Relaxed structures: Pm-3m KMgF3(110) on I-42d CuGaSe2(110)

2 cells of KMgF3(110) on 1 of CuGaSe2(110), with [1-1-1] along [1-11]; the film is strained by +0.1% and −1.2% in the plane and +0.5% along its normal. The learned potential PET-MAD placed the film on the substrate, for up to three pairs of terminations. DFT then relaxed up to 6 Å on each side of the interface, with the rest of the substrate held and the rest of the film rigid, and the same atoms of each slab alone.

The interface (12 Cu, 42 F, 12 Ga, 14 K, 14 Mg and 24 Se atoms), relaxed in r2SCAN+rVV10:
118
Lattice="6.7912 0 0 -2.1829 6.4309 0 0 0 57.6" pbc="T T F"
Se 3.39 2.473 7.217
Se -1.146 5.7 7.559
Ga 3.076 0.388 8.137
Cu 5.298 3.41 8.162
Cu 2.5 3.028 9.359
Ga 6.724 0.004 9.556
Se 0.098 2.423 9.571
Se 2.306 5.522 9.567
Se 3.437 2.401 11.502
Ga -1.067 3.226 11.527
Se -1.071 5.647 11.547
Cu 1.205 6.423 11.512
Cu 0 0 13.505
Se 0.021 2.399 13.521
Ga 2.304 3.215 13.505
Se 2.343 5.639 13.49
Ga 3.396 0 15.483
Se 3.435 2.424 15.499
Cu -1.091 3.215 15.483
Se -1.07 5.615 15.468
Se 0.039 2.424 17.446
Ga 0 0 17.461
Cu 2.304 3.215 17.461
Se 2.326 5.615 17.476
Cu 3.396 0 19.439
Se 3.417 2.399 19.424
Ga -1.091 3.215 19.439
Se -1.052 5.639 19.454
Cu 0 0 21.417
Se 0.021 2.399 21.432
Ga 2.304 3.215 21.417
Se 2.343 5.639 21.402
Ga 3.396 0 23.395
Se 3.435 2.424 23.41
Cu -1.091 3.215 23.395
Se -1.07 5.615 23.38
Se 0.043 2.42 25.347
Cu 2.306 3.215 25.373
Se 2.332 5.613 25.391
Ga -2.176 6.425 25.376
Se 3.435 2.349 27.313
Ga -1.093 3.219 27.334
Se -1.017 5.635 27.351
Cu 1.28 6.367 27.413
Cu 6.579 0.06 29.058
Ga 2.216 3.382 29.081
Se 0.003 2.425 29.33
Se 2.235 5.687 29.48
F 2.901 2.664 30.819
F -1.411 5.749 31.023
K 2.893 0.207 32.134
K 5.224 3.41 32.069
Mg 6.436 0.087 32.313
F 0.685 1.807 32.352
Mg 1.917 3.348 32.353
F 3.027 4.96 32.454
F 5.171 1.015 33.475
F 0.665 4.232 33.514
F 2.979 2.54 33.719
F -1.516 5.836 33.8
Mg 4.17 1.725 35.042
F 3.035 0.109 35.075
K 0.761 1.737 35.094
F 5.32 3.332 35.058
K 3.076 4.945 35.109
Mg -0.331 4.952 35.064
F 5.323 0.907 36.426
F 0.826 4.117 36.434
F 3.068 2.516 36.491
F -1.411 5.725 36.521
K 3.019 0.118 37.883
Mg 6.415 0.118 37.883
F 0.775 1.726 37.883
Mg 1.927 3.333 37.883
K 5.323 3.333 37.883
F 3.08 4.941 37.883
F 5.293 0.922 39.286
F 3.049 2.53 39.286
F 0.806 4.137 39.286
F -1.438 5.745 39.286
F 3.019 0.118 40.69
K 0.775 1.726 40.69
Mg 4.171 1.726 40.69
F 5.323 3.333 40.69
Mg -0.316 4.941 40.69
K 3.08 4.941 40.69
F 5.293 0.922 42.093
F 3.049 2.53 42.093
F 0.806 4.137 42.093
F -1.438 5.745 42.093
K 3.019 0.118 43.497
Mg 6.415 0.118 43.497
F 0.775 1.726 43.497
Mg 1.927 3.333 43.497
K 5.323 3.333 43.497
F 3.08 4.941 43.497
F 5.293 0.922 44.901
F 3.049 2.53 44.901
F 0.806 4.137 44.901
F -1.438 5.745 44.901
F 3.026 0.113 46.311
K 0.75 1.742 46.283
Mg 4.165 1.731 46.323
F 5.33 3.328 46.311
Mg -0.322 4.946 46.323
K 3.054 4.957 46.283
F 2.962 2.591 47.594
F -1.525 5.806 47.594
F 5.187 0.999 47.865
F 0.699 4.214 47.865
Mg 6.453 0.091 49.053
Mg 1.966 3.307 49.053
F 0.595 1.856 49.16
F 2.899 5.072 49.16
K 2.909 0.2 49.331
K 5.213 3.416 49.331
F 3.056 2.526 50.348
F -1.431 5.742 50.348

The strained slab of Pm-3m KMgF3(110) alone (42 F, 14 K and 14 Mg atoms), relaxed in r2SCAN+rVV10:
70
Lattice="6.7912 0 0 -2.1829 6.4309 0 0 0 33.6" pbc="T T F"
F 3.108 2.491 7.163
F -1.381 5.705 7.162
K 2.946 0.172 8.146
K 5.25 3.388 8.16
F 0.635 1.829 8.328
F 2.939 5.044 8.329
Mg 6.488 0.068 8.43
Mg 2.001 3.283 8.431
F 5.209 0.983 9.603
F 0.724 4.199 9.604
F 2.978 2.582 9.914
F -1.508 5.799 9.914
F 3.057 0.093 11.171
K 0.79 1.719 11.204
Mg 4.198 1.709 11.158
F 5.361 3.309 11.166
Mg -0.29 4.925 11.158
K 3.091 4.935 11.201
F 5.352 0.882 12.538
F 0.864 4.096 12.538
F 3.111 2.487 12.624
F -1.376 5.702 12.624
K 3.052 0.096 13.991
Mg 6.448 0.096 13.991
F 0.809 1.703 13.991
Mg 1.961 3.311 13.991
K 5.357 3.311 13.991
F 3.113 4.919 13.991
F 5.326 0.899 15.395
F 3.083 2.507 15.395
F 0.839 4.115 15.395
F -1.404 5.723 15.395
F 3.052 0.096 16.798
K 0.809 1.703 16.798
Mg 4.205 1.703 16.798
F 5.357 3.311 16.798
Mg -0.283 4.919 16.798
K 3.113 4.919 16.798
F 5.326 0.899 18.202
F 3.083 2.507 18.202
F 0.839 4.115 18.202
F -1.404 5.723 18.202
K 3.052 0.096 19.605
Mg 6.448 0.096 19.605
F 0.809 1.703 19.605
Mg 1.961 3.311 19.605
K 5.357 3.311 19.605
F 3.113 4.919 19.605
F 5.326 0.899 21.009
F 3.083 2.507 21.009
F 0.839 4.115 21.009
F -1.404 5.723 21.009
F 3.06 0.09 22.42
K 0.784 1.719 22.392
Mg 4.199 1.709 22.431
F 5.364 3.306 22.42
Mg -0.289 4.924 22.431
K 3.088 4.935 22.392
F 2.995 2.568 23.702
F -1.492 5.784 23.702
F 5.22 0.977 23.974
F 0.733 4.192 23.974
Mg 6.486 0.069 25.161
Mg 1.999 3.284 25.161
F 0.629 1.834 25.268
F 2.933 5.049 25.268
K 2.943 0.178 25.44
K 5.247 3.393 25.44
F 3.089 2.504 26.457
F -1.398 5.719 26.457
